Relaxed point defects in Li2BeSiO4 (Pc)

Each is one defect in a periodic cell, named by the atoms that it adds and removes. Nearby atoms may have rearranged, and its site needn't be the most stable one. Unless it was free, the lattice is the bulk crystal's, which may come from another functional.

One O vacancy (Be16Li32O63Si16, charge +2), relaxed in HSE06:
127
Lattice="-9.3822 0 -6.0738 9.3822 0 -6.0739 0 -9.8661 -6.0738" pbc="T T T"
O 1.655 -8.88 -15.374
O -3.055 -8.892 -15.319
O -0.4 -5.631 -14.967
Be 0.248 -9.128 -14.819
O -0.352 -8.087 -13.859
O 4.308 -8.056 -13.916
O -5.093 -8.087 -13.798
Li 2.402 -8.188 -13.681
Si 0.057 -6.497 -13.664
Li -2.321 -8.261 -13.631
O -3.023 -6.437 -13.462
O 1.674 -6.415 -13.487
Li 4.446 -9.168 -12.431
O 4.023 -5.87 -12.415
O -5.366 -5.919 -12.298
O -0.658 -5.935 -12.325
Be 2.416 -5.779 -12.186
Li -4.656 -9.081 -12.097
Li 0.053 -9.078 -12.076
Be -2.29 -5.824 -12.126
Li -0.016 -4.117 -12.144
O 2.159 -9.14 -11.963
O -7.456 -9.169 -11.916
O -2.69 -9.17 -11.934
O 6.471 -9.173 -11.939
O -2.713 -4.241 -11.938
O 1.949 -4.234 -11.947
O -7.427 -6.716 -10.792
O -2.692 -6.723 -10.807
O 2.133 -6.694 -10.813
O 6.464 -6.709 -10.829
O -2.72 -1.78 -10.812
O 1.986 -1.795 -10.799
Si 2.534 -8.252 -10.655
Si 6.054 -8.253 -10.696
Si -6.987 -8.278 -10.633
Si -2.259 -8.286 -10.626
Li -4.654 -6.542 -10.619
Li 0.037 -6.518 -10.605
Li 4.532 -6.118 -10.638
Si -2.294 -3.352 -10.631
Si 2.392 -3.371 -10.63
Li 0.014 -1.62 -10.631
O 4.272 -8.34 -10.51
O 4.014 -3.516 -10.457
O -5.377 -8.402 -10.45
O -0.627 -8.376 -10.449
O -5.388 -3.445 -10.444
O -0.673 -3.444 -10.441
O -2.994 -8.892 -9.305
O 1.813 -8.86 -9.34
O 1.67 -3.953 -9.293
O 6.357 -3.978 -9.307
O -7.729 -3.946 -9.288
O -3.02 -3.938 -9.301
Be -4.618 -8.992 -9.134
Be 0.103 -8.978 -9.136
Li 7.013 -5.782 -9.108
Li -6.988 -5.717 -9.1
Li -2.332 -5.734 -9.128
Li 2.333 -5.729 -9.053
Be 0.049 -4.052 -9.111
Be 4.74 -4.062 -9.09
Be -4.642 -4.042 -9.127
Li 2.398 -0.855 -9.123
Li -2.332 -0.805 -9.129
O -5.048 -5.625 -8.955
Be 4.733 -9.064 -8.873
O -0.366 -5.633 -8.885
O 4.292 -5.639 -8.853
O -5.101 -0.705 -8.873
O -0.363 -0.683 -8.882
O 4.33 -0.707 -8.891
O -0.329 -8.096 -7.811
O -5.072 -3.155 -7.788
O -0.387 -3.158 -7.785
O 4.317 -3.182 -7.795
O 8.986 -3.127 -7.769
Li -2.339 -8.274 -7.59
Li 2.339 -8.257 -7.555
Si -4.624 -6.495 -7.648
Si 0.049 -6.52 -7.58
Li 2.352 -3.355 -7.575
Li 7.034 -3.362 -7.583
Li -7.047 -3.32 -7.573
Li -2.363 -3.334 -7.592
Si -4.647 -1.6 -7.57
Si 0.049 -1.612 -7.572
Si 4.759 -1.629 -7.607
Si 4.738 -6.513 -7.55
O -3.009 -6.431 -7.432
O 1.665 -6.417 -7.373
O -7.73 -1.473 -7.373
O -3.026 -1.472 -7.407
O 1.666 -1.467 -7.411
O 6.373 -1.506 -7.412
Li 0.063 -9.084 -6.261
O 4.023 -1.08 -6.263
O -0.659 -0.985 -6.253
O 8.677 -0.92 -6.265
O -0.7 -5.988 -6.225
O -5.365 -0.994 -6.242
Be -2.335 -5.838 -6.086
Be 2.401 -5.812 -6.054
Li -4.676 -4.081 -6.129
Li -0.044 -4.106 -6.118
Li 4.699 -4.122 -6.056
Be -2.293 -0.89 -6.061
Be 2.419 -0.935 -6.067
Be 7.039 -0.899 -6.061
Be -6.989 -0.898 -6.047
O -2.718 -4.252 -5.88
O 1.93 -4.247 -5.849
O -2.709 -1.803 -4.745
O 1.951 -1.783 -4.75
Li 0.169 -6.082 -4.56
Si -2.302 -3.375 -4.561
Si 2.375 -3.352 -4.551
Li -4.682 -1.633 -4.536
Li -0.015 -1.634 -4.534
Li 4.693 -1.638 -4.533
O -0.679 -3.491 -4.373
Be 0.032 -4.02 -3.003
Li -2.328 -0.822 -3.047
Li 2.31 -0.841 -3.03
O -0.324 -0.683 -2.841
Si 0.035 -1.564 -1.508

One O vacancy (Be16Li32O63Si16, charge +1, atomic moments summing to 0.4 μB), loosely relaxed in HSE06:
127
Lattice="-9.3822 0 -6.0738 9.3822 0 -6.0739 0 -9.8661 -6.0738" pbc="T T T"
O -3.005 -8.885 -15.361
O 1.629 -8.872 -15.383
O -0.385 -5.631 -14.972
Be 0.174 -9.095 -14.898
O -0.39 -8.081 -13.866
O 4.325 -8.082 -13.852
Si 0.052 -6.502 -13.663
Li -2.376 -8.261 -13.633
Li 2.398 -8.245 -13.629
O -3.027 -6.417 -13.474
O 1.668 -6.428 -13.481
O -0.674 -5.93 -12.332
O 4.019 -5.92 -12.335
Li 4.669 -9.061 -12.159
Li -4.689 -9.056 -12.141
Li 0 -9.068 -12.093
Be -2.304 -5.819 -12.136
Be 2.396 -5.817 -12.138
Li -0.006 -4.124 -12.143
O -7.456 -9.166 -11.937
O -2.723 -9.168 -11.94
O 1.972 -9.164 -11.947
O 6.702 -9.164 -11.95
O -2.724 -4.237 -11.942
O 1.964 -4.238 -11.943
O -7.443 -6.714 -10.816
O -2.723 -6.717 -10.815
O 1.977 -6.717 -10.816
O 6.685 -6.693 -10.8
O -2.718 -1.782 -10.818
O 1.969 -1.785 -10.816
Si -7.009 -8.277 -10.642
Si -2.302 -8.284 -10.631
Si 2.399 -8.284 -10.632
Si 7.01 -8.268 -10.636
Li -4.684 -6.53 -10.612
Li 0.003 -6.533 -10.614
Li 4.657 -6.51 -10.608
Si -2.302 -3.355 -10.632
Si 2.392 -3.357 -10.633
Li 0.011 -1.627 -10.623
O -5.4 -8.388 -10.434
O -0.681 -8.384 -10.44
O 4.023 -8.384 -10.445
O -5.377 -3.456 -10.444
O 4.011 -3.453 -10.443
O -0.68 -3.449 -10.443
O -3.027 -8.88 -9.302
O 1.676 -8.885 -9.304
O -7.718 -3.951 -9.299
O -3.024 -3.943 -9.299
O 1.668 -3.945 -9.298
O 6.36 -3.945 -9.298
Be -4.645 -8.983 -9.104
Be 0.05 -8.985 -9.116
Be 4.716 -8.986 -9.096
Li -7.014 -5.733 -9.099
Li -2.35 -5.739 -9.117
Li 2.346 -5.74 -9.113
Li 7.026 -5.726 -9.083
Be 0.046 -4.053 -9.115
Be -4.647 -4.044 -9.105
Be 4.736 -4.045 -9.104
Li -2.371 -0.83 -9.11
Li 2.376 -0.842 -9.126
O -5.064 -5.633 -8.903
O -0.38 -5.63 -8.909
O 4.312 -5.63 -8.898
O -5.068 -0.697 -8.907
O -0.381 -0.69 -8.89
O 4.312 -0.698 -8.903
O -0.375 -8.078 -7.795
O 4.319 -8.086 -7.778
O -0.387 -3.155 -7.786
O 9 -3.152 -7.778
O -5.069 -3.146 -7.78
O 4.319 -3.149 -7.778
Li -2.344 -8.255 -7.606
Li 2.354 -8.267 -7.591
Si -4.638 -6.51 -7.592
Si 0.053 -6.511 -7.606
Si 4.734 -6.513 -7.589
Li -7.033 -3.335 -7.579
Li -2.366 -3.331 -7.583
Li 2.356 -3.341 -7.583
Li 7.026 -3.335 -7.579
Si -4.651 -1.578 -7.591
Si 0.045 -1.605 -7.576
Si 4.739 -1.582 -7.592
O -3.018 -6.417 -7.4
O 1.671 -6.419 -7.411
O -7.716 -1.484 -7.407
O -3.029 -1.479 -7.402
O 1.663 -1.474 -7.416
O 6.359 -1.477 -7.403
O -0.668 -5.925 -6.264
O 4.01 -5.928 -6.254
O -5.374 -0.976 -6.261
O -0.674 -0.988 -6.259
O 4.016 -0.986 -6.26
O 8.716 -0.988 -6.255
Li 0.013 -9.092 -6.225
Be -2.292 -5.802 -6.086
Be 2.392 -5.814 -6.079
Li -4.697 -4.117 -6.077
Li -0.01 -4.101 -6.1
Li 4.689 -4.125 -6.072
Be -6.995 -0.894 -6.069
Be -2.306 -0.887 -6.063
Be 2.394 -0.888 -6.066
Be 7.092 -0.91 -6.069
O -2.722 -4.234 -5.872
O 1.953 -4.239 -5.869
O -2.716 -1.786 -4.741
O 1.962 -1.787 -4.75
Li 0.072 -6.259 -4.559
Si -2.302 -3.355 -4.558
Si 2.386 -3.355 -4.56
Li -4.688 -1.604 -4.545
Li -0.006 -1.609 -4.535
Li 4.684 -1.611 -4.543
O -0.679 -3.469 -4.373
Be 0.043 -4.034 -3.022
Li -2.35 -0.812 -3.039
Li 2.342 -0.819 -3.043
O -0.379 -0.7 -2.826
Si 0.048 -1.589 -1.523

One O vacancy (Be16Li32O63Si16), relaxed in HSE06:
127
Lattice="-9.3822 0 -6.0738 9.3822 0 -6.0739 0 -9.8661 -6.0738" pbc="T T T"
O -3.011 -8.875 -15.365
O 1.583 -8.86 -15.411
Be -0.017 -8.99 -15.147
O -0.374 -5.627 -14.972
O -0.399 -8.078 -13.858
O 4.312 -8.087 -13.845
Li -2.376 -8.266 -13.654
Li 2.339 -8.273 -13.655
Si 0.044 -6.512 -13.664
O -3.027 -6.412 -13.471
O 1.665 -6.424 -13.476
O -0.676 -5.922 -12.33
O 4.02 -5.927 -12.321
O -0.658 -1.004 -12.332
Li -4.704 -9.051 -12.146
Li -0.01 -9.055 -12.139
Li 4.762 -9.048 -12.109
Be -2.304 -5.819 -12.137
Be 2.395 -5.824 -12.134
Li -0.002 -4.123 -12.146
O -7.445 -9.164 -11.958
O -2.736 -9.169 -11.934
O 1.955 -9.165 -11.943
O 6.742 -9.162 -11.906
O -2.725 -4.236 -11.938
O 1.971 -4.236 -11.94
O -7.444 -6.706 -10.833
O -2.73 -6.717 -10.813
O 1.961 -6.719 -10.816
O 6.742 -6.732 -10.79
O -2.722 -1.789 -10.816
O 1.966 -1.782 -10.821
Si -7.03 -8.275 -10.649
Si -2.309 -8.285 -10.626
Si 2.393 -8.285 -10.634
Si 7.28 -8.306 -10.564
Li 4.759 -6.569 -10.611
Li -4.7 -6.533 -10.611
Li -0.003 -6.536 -10.615
Si -2.301 -3.355 -10.627
Si 2.394 -3.349 -10.632
Li -0.005 -1.61 -10.616
O -5.414 -8.386 -10.43
O -0.688 -8.388 -10.441
O 4.011 -8.387 -10.444
O -5.371 -3.455 -10.441
O -0.679 -3.454 -10.443
O 4.014 -3.445 -10.44
O -3.035 -8.876 -9.295
O 1.668 -8.885 -9.305
O -3.022 -3.952 -9.295
O -7.711 -3.948 -9.303
O 1.671 -3.943 -9.3
O 6.365 -3.944 -9.291
Be -4.659 -8.979 -9.098
Be 0.047 -8.983 -9.111
Be 4.758 -8.976 -9.116
Li 7.034 -5.751 -9.106
Li -7.039 -5.744 -9.109
Li -2.352 -5.749 -9.102
Li 2.358 -5.742 -9.126
Be -4.646 -4.05 -9.1
Be 0.047 -4.047 -9.109
Be 4.741 -4.044 -9.103
Li -2.378 -0.806 -9.115
Li 2.33 -0.801 -9.125
O -5.072 -5.636 -8.893
O -0.38 -5.629 -8.91
O 4.321 -5.63 -8.905
O -5.063 -0.701 -8.906
O -0.401 -0.695 -8.906
O 4.3 -0.695 -8.901
O -0.372 -8.078 -7.79
O 4.315 -8.081 -7.781
O -5.069 -3.151 -7.776
O 9.008 -3.155 -7.783
O -0.377 -3.145 -7.785
O 4.318 -3.142 -7.776
Li -2.345 -8.268 -7.555
Li 2.349 -8.265 -7.597
Si -4.643 -6.519 -7.582
Si 0.055 -6.511 -7.605
Si 4.736 -6.514 -7.592
Li -7.033 -3.339 -7.581
Li -2.353 -3.34 -7.574
Li 2.347 -3.323 -7.585
Li 7.032 -3.325 -7.574
Si -4.648 -1.581 -7.592
Si 0.039 -1.578 -7.594
Si 4.737 -1.571 -7.589
O -3.024 -6.42 -7.391
O 1.675 -6.411 -7.424
O -7.709 -1.488 -7.416
O -3.028 -1.488 -7.397
O 1.66 -1.467 -7.416
O 6.357 -1.464 -7.4
O -0.657 -5.913 -6.271
O 4.011 -5.92 -6.26
O -5.373 -0.98 -6.263
O -0.68 -0.983 -6.261
O 4.016 -0.975 -6.258
Li -0.037 -9.072 -6.131
Be 2.387 -5.811 -6.082
Li -4.689 -4.129 -6.067
Li -0.003 -4.111 -6.084
Li 4.69 -4.122 -6.075
Be -6.998 -0.886 -6.076
Be -2.307 -0.887 -6.064
Be 2.391 -0.876 -6.071
Be 7.097 -0.874 -6.054
Be -2.285 -5.839 -6.046
O -2.72 -4.245 -5.858
O 1.967 -4.228 -5.875
O -2.72 -1.786 -4.739
O 1.968 -1.783 -4.749
Si -2.298 -3.356 -4.553
Si 2.393 -3.35 -4.561
Li -0.021 -6.448 -4.543
Li -4.693 -1.596 -4.542
Li -0.003 -1.599 -4.543
Li 4.693 -1.599 -4.543
O -0.675 -3.454 -4.37
Be 0.048 -4.044 -3.031
Li -2.35 -0.807 -3.033
Li 2.353 -0.809 -3.045
O -0.38 -0.701 -2.827
Si 0.053 -1.59 -1.524

One O vacancy (Be16Li32O63Si16, charge -1, atomic moments summing to 0.4 μB), relaxed in HSE06:
127
Lattice="-9.3822 0 -6.0738 9.3822 0 -6.0739 0 -9.8661 -6.0738" pbc="T T T"
O 1.577 -8.883 -15.361
O -3.095 -8.892 -15.338
Be -0.064 -8.965 -15.213
O -0.355 -5.63 -14.982
O -0.416 -8.073 -13.851
O 4.306 -8.092 -13.826
Li -2.391 -8.275 -13.659
Li 2.33 -8.278 -13.679
Si 0.043 -6.516 -13.669
O -3.017 -6.413 -13.492
O 1.664 -6.42 -13.467
O -0.679 -5.915 -12.336
O 4.022 -5.937 -12.304
O -0.645 -0.995 -12.327
Li -0.026 -9.049 -12.161
Li -4.841 -9.052 -12.113
Li 4.776 -9.05 -12.096
Be -2.311 -5.823 -12.146
Be 2.394 -5.83 -12.128
Li 0.003 -4.126 -12.148
O -7.325 -9.212 -12.043
O -2.769 -9.179 -11.943
O 1.937 -9.165 -11.949
O 6.749 -9.166 -11.875
O -2.714 -4.231 -11.942
O 1.98 -4.24 -11.936
O 6.766 -6.76 -10.775
O -2.752 -6.717 -10.831
O 1.944 -6.72 -10.816
O -7.266 -6.568 -10.781
O -2.717 -1.795 -10.811
O 1.969 -1.788 -10.823
Si -7.202 -8.237 -10.691
Si -2.343 -8.287 -10.639
Si 2.372 -8.288 -10.641
Li -4.853 -6.573 -10.612
Li 4.785 -6.6 -10.609
Li -0.024 -6.542 -10.612
Si -2.288 -3.359 -10.626
Si 2.4 -3.35 -10.628
Li 0.008 -1.594 -10.613
O -0.719 -8.399 -10.451
Si 7.284 -8.348 -10.49
O -5.518 -8.402 -10.415
O 3.984 -8.399 -10.444
O -5.36 -3.45 -10.434
O -0.668 -3.456 -10.442
O 4.02 -3.444 -10.435
O -3.073 -8.868 -9.308
O 1.647 -8.883 -9.311
O -3.007 -3.963 -9.297
O -7.705 -3.932 -9.302
O 1.679 -3.948 -9.297
O 6.377 -3.944 -9.285
Be -4.727 -8.964 -9.129
Be 0.026 -8.977 -9.113
Be 4.713 -8.982 -9.099
Li -2.364 -5.773 -9.102
Li 7.067 -5.764 -9.123
Li -7.012 -5.728 -9.084
Li 2.358 -5.746 -9.123
Be -4.631 -4.064 -9.099
Be 0.052 -4.057 -9.102
Be 4.751 -4.047 -9.106
Li -2.364 -0.796 -9.115
Li 2.333 -0.766 -9.138
O -5.05 -5.636 -8.869
O -0.373 -5.635 -8.903
O 4.332 -5.632 -8.935
O -5.093 -0.716 -8.886
O -0.407 -0.712 -8.91
O 4.298 -0.705 -8.897
O -0.382 -8.07 -7.805
O 4.284 -8.062 -7.783
O -5.052 -3.174 -7.779
O -0.371 -3.151 -7.78
O 9.002 -3.156 -7.782
O 4.335 -3.141 -7.775
Li 2.341 -8.244 -7.6
Si -4.637 -6.532 -7.566
Si 0.061 -6.512 -7.582
Si 4.745 -6.505 -7.614
Li -2.338 -3.361 -7.569
Li -7.02 -3.345 -7.582
Li 2.358 -3.309 -7.591
Li 7.035 -3.319 -7.573
Si -4.635 -1.605 -7.592
Si 0.04 -1.578 -7.599
Si 4.742 -1.567 -7.585
Li -2.347 -8.282 -7.534
O -3.019 -6.434 -7.371
O 1.683 -6.389 -7.41
O -7.703 -1.523 -7.422
O -3.015 -1.508 -7.411
O 1.661 -1.472 -7.411
O 6.362 -1.453 -7.392
O -0.66 -5.873 -6.275
O 4.042 -5.866 -6.3
O -0.683 -0.983 -6.265
O 4.017 -0.975 -6.252
O -5.343 -1.043 -6.247
Li 0.061 -9.024 -6.109
Be 2.427 -5.769 -6.074
Li -4.687 -4.138 -6.058
Li 0.017 -4.104 -6.08
Li 4.708 -4.107 -6.072
Be -6.964 -0.905 -6.087
Be -2.315 -0.887 -6.072
Be 2.388 -0.872 -6.073
Be -2.272 -5.857 -6.023
Be 7.112 -0.86 -6.041
O 1.982 -4.182 -5.892
O -2.728 -4.253 -5.843
O -2.717 -1.787 -4.739
O 1.975 -1.768 -4.739
Li 0.078 -6.524 -4.595
Si 2.403 -3.337 -4.558
Si -2.292 -3.355 -4.549
Li -4.688 -1.594 -4.529
Li -0.003 -1.589 -4.543
Li 4.696 -1.591 -4.533
O -0.669 -3.445 -4.37
Be 0.056 -4.049 -3.034
Li -2.362 -0.79 -3.033
Li 2.341 -0.807 -3.03
O -0.384 -0.701 -2.82
Si 0.058 -1.592 -1.518

One O vacancy (Be16Li32O63Si16, charge -2), relaxed in HSE06:
127
Lattice="-9.3822 0 -6.0738 9.3822 0 -6.0739 0 -9.8661 -6.0738" pbc="T T T"
O -3.068 -8.852 -15.413
Be 0.365 -8.963 -15.223
O 1.965 -9.051 -15.02
O -0.379 -5.611 -14.996
O -0.344 -8.079 -13.928
O 4.356 -8.07 -13.81
Li -2.339 -8.271 -13.735
Si 0.054 -6.518 -13.708
Li 2.442 -8.217 -13.528
O -3.02 -6.401 -13.518
O 1.668 -6.386 -13.476
O -0.676 -5.936 -12.365
O 4.005 -5.9 -12.338
Li -0.028 -9.036 -12.196
Be -2.309 -5.83 -12.164
Li -0.005 -4.131 -12.165
Li 4.67 -9.057 -12.129
Li -5.027 -9.023 -12.106
Be 2.385 -5.807 -12.145
O -7.268 -9.194 -12.01
O -2.72 -9.159 -11.979
O 6.527 -9.204 -11.971
O -2.703 -4.231 -11.952
O 1.933 -9.186 -11.913
O 1.965 -4.23 -11.938
O 6.527 -6.688 -10.865
O -2.733 -6.71 -10.849
O 1.941 -6.719 -10.823
O -7.249 -6.618 -10.767
O -2.711 -1.788 -10.805
O 1.985 -1.79 -10.816
Si -2.339 -8.282 -10.657
Si 7.161 -8.266 -10.688
Si 2.35 -8.291 -10.613
Li -4.997 -6.616 -10.614
Li 4.66 -6.566 -10.629
Li -0.04 -6.542 -10.622
Si -2.281 -3.35 -10.639
Si 2.399 -3.351 -10.63
Li 0.037 -1.556 -10.617
Si -7.301 -8.333 -10.504
O -0.66 -3.457 -10.454
O -5.505 -8.416 -10.394
O -0.709 -8.387 -10.445
O 3.96 -8.394 -10.441
O 4.019 -3.451 -10.444
O -5.361 -3.445 -10.443
O -3.06 -8.866 -9.325
O 1.631 -8.867 -9.277
O -3.005 -3.96 -9.316
O 1.679 -3.954 -9.298
O -7.705 -3.928 -9.285
O 6.37 -3.938 -9.315
Li 7.03 -5.785 -9.188
Li -2.278 -0.717 -9.156
Be -4.739 -8.966 -9.134
Be 0.005 -8.966 -9.084
Be 4.739 -8.965 -9.122
Li -2.373 -5.765 -9.144
Li 2.33 -5.757 -9.098
Li -7.028 -5.738 -9.108
Be -4.63 -4.06 -9.115
Be 0.047 -4.051 -9.104
Be 4.746 -4.056 -9.116
Li 2.45 -0.903 -9.058
O -5.066 -5.621 -8.89
O -0.384 -5.631 -8.892
O 4.303 -5.628 -8.934
O -5.085 -0.698 -8.898
O -0.305 -0.684 -8.93
O 4.381 -0.745 -8.9
O -0.404 -8.072 -7.77
O 4.286 -8.061 -7.805
O -5.035 -3.158 -7.797
O 4.331 -3.171 -7.775
O -0.383 -3.146 -7.798
O 9.002 -3.136 -7.774
Li -2.4 -8.274 -7.556
Si -4.629 -6.503 -7.586
Si 0.027 -6.514 -7.567
Si 4.741 -6.508 -7.622
Li 2.364 -3.366 -7.564
Li 7.052 -3.352 -7.591
Li -7.019 -3.322 -7.58
Li -2.335 -3.333 -7.601
Si -4.615 -1.585 -7.61
Si 0.067 -1.579 -7.615
Si 4.766 -1.604 -7.578
Li 2.316 -8.244 -7.548
O -3.012 -6.37 -7.427
O 1.649 -6.397 -7.385
O 1.679 -1.559 -7.365
O -7.718 -1.504 -7.407
O -2.994 -1.477 -7.446
O 6.384 -1.531 -7.387
O 4.033 -5.875 -6.31
O -5.333 -1.054 -6.261
O -0.666 -0.978 -6.287
O 4.014 -1.007 -6.261
O -0.681 -5.918 -6.231
O 8.71 -0.958 -6.24
Li -4.673 -4.116 -6.074
Li 0.007 -4.136 -6.057
Li 4.711 -4.13 -6.065
Be -6.964 -0.875 -6.076
Be -2.297 -0.861 -6.099
Be 2.388 -0.9 -6.064
Be 7.067 -0.851 -6.058
Be -2.319 -5.824 -6.047
Be 2.409 -5.815 -6.032
O -2.707 -4.202 -5.88
O 1.97 -4.204 -5.865
Li 0.016 -8.996 -5.827
O -2.708 -1.764 -4.76
O 1.976 -1.77 -4.713
Si -2.287 -3.331 -4.566
Li 0.038 -6.75 -4.504
Si 2.398 -3.342 -4.548
Li -4.671 -1.576 -4.547
Li -0.003 -1.565 -4.544
Li 4.712 -1.576 -4.535
O -0.668 -3.419 -4.367
Be 0.051 -4.038 -3.036
Li -2.393 -0.787 -3.03
Li 2.34 -0.794 -3.01
O -0.4 -0.69 -2.814
Si 0.04 -1.562 -1.499
